Relaxed surfaces of ZrTi5C6 (C2/m)

Miller indices refer to the conventional cell with roughly a = 5.4 Å, b = 9.3 Å, c = 5.4 Å, beta = 109.5°. A slab's termination, or an adsorbate's site, needn't be the most stable one. Unless it was free, the lattice is the bulk crystal's, which may come from another functional.

A (10-1) slab (30 C, 25 Ti and 5 Zr atoms), relaxed in r2SCAN:
60
Lattice="6.2232 0 0 0 9.3361 0 0 0 23.9084" pbc="T T F"
C 3.101 0 7.501
C 6.182 3.06 7.544
Zr 1.558 4.668 7.507
C 6.182 6.276 7.544
C 0.009 0 7.578
C 3.159 3.065 7.555
C 3.159 6.271 7.555
Ti 1.544 1.531 7.662
Ti 4.678 1.554 7.662
Ti 4.668 4.668 7.656
Ti 1.544 7.805 7.662
Ti 4.678 7.783 7.662
C 1.52 1.599 9.747
C 4.665 4.668 9.691
C 1.52 7.737 9.747
Zr 3.116 0 9.785
Ti 6.221 0 9.775
C 4.708 1.595 9.755
Ti 0.012 3.115 9.764
Ti 3.102 3.12 9.76
C 1.562 4.668 9.754
Ti 0.012 6.221 9.764
Ti 3.102 6.216 9.76
C 4.708 7.741 9.755
C 6.222 0 11.895
C 3.117 0 12.013
Ti 1.558 1.565 11.954
Ti 4.67 1.565 11.954
C 0.042 3.075 11.956
C 3.074 3.075 11.953
Ti 1.558 4.668 11.954
Zr 4.67 4.668 11.954
C 0.042 6.261 11.956
C 3.074 6.261 11.953
Ti 1.558 7.771 11.954
Ti 4.67 7.772 11.954
Zr 0 0 14.124
Ti 3.118 0 14.134
Ti 0.014 3.12 14.148
Ti 3.104 3.115 14.144
Ti 0.014 6.216 14.148
Ti 3.104 6.221 14.144
C 1.596 1.599 14.161
C 4.631 1.595 14.153
C 1.554 4.668 14.154
C 4.675 4.668 14.218
C 1.596 7.737 14.161
C 4.631 7.741 14.153
Ti 1.572 1.531 16.246
Ti 4.661 1.554 16.246
Ti 1.572 7.805 16.246
Ti 4.661 7.783 16.246
C 3.107 0 16.331
Ti 4.672 4.668 16.252
C 0.015 0 16.408
C 3.157 3.06 16.364
C 6.181 3.065 16.353
Zr 1.558 4.668 16.401
C 3.157 6.276 16.364
C 6.181 6.271 16.353

A (131) slab (30 C, 25 Ti and 5 Zr atoms), relaxed in r2SCAN:
60
Lattice="6.9578 0 0 2.7816 8.3508 0 0 0 23.9127" pbc="T T F"
C 6.971 0.066 7.538
C 2.796 1.396 7.508
C 4.235 5.538 7.545
Zr 2.086 6.263 7.498
C 5.564 2.781 7.585
C 1.372 4.112 7.55
C 6.899 6.983 7.554
Ti 4.874 0.725 7.668
Ti 7.639 2.094 7.665
Ti 3.501 3.461 7.671
Ti 6.242 4.849 7.659
Ti 4.892 7.66 7.663
C 6.266 4.871 9.698
C 2.087 6.261 9.749
C 4.856 7.603 9.745
C 4.924 0.678 9.751
Zr 2.782 1.394 9.792
C 7.601 2.108 9.759
Ti 5.573 2.782 9.783
C 3.49 3.533 9.752
Ti 1.398 4.187 9.763
Ti 4.161 5.57 9.765
Ti 6.97 6.954 9.759
Ti 9.733 8.34 9.763
Ti 2.091 6.26 11.931
C 6.971 7.01 11.949
C 2.785 8.349 11.892
Ti 4.871 0.696 11.956
C 2.781 1.394 12.021
Ti 7.653 2.091 11.956
C 5.552 2.733 11.964
Ti 3.474 3.483 11.982
C 1.446 4.159 11.956
Zr 6.262 4.872 11.956
C 4.119 5.585 11.956
Ti 4.87 7.652 11.956
Ti 2.79 1.403 14.15
Ti 1.404 4.173 14.148
Ti 4.168 5.556 14.15
Ti 6.95 6.961 14.13
Zr 2.784 8.35 14.121
C 4.817 0.715 14.162
C 7.668 2.14 14.168
Ti 5.553 2.789 14.153
C 3.478 3.482 14.163
C 6.257 4.872 14.215
C 2.075 6.21 14.161
C 4.922 7.635 14.154
Ti 4.868 0.667 16.244
Ti 9.022 6.282 16.242
Ti 4.884 7.649 16.248
Ti 7.631 2.083 16.25
Ti 6.282 4.895 16.254
C 6.959 6.962 16.328
C 2.771 1.326 16.375
C 5.624 2.76 16.359
Zr 3.479 3.481 16.415
C 8.288 4.205 16.367
C 4.194 5.631 16.362
C 9.727 8.347 16.405
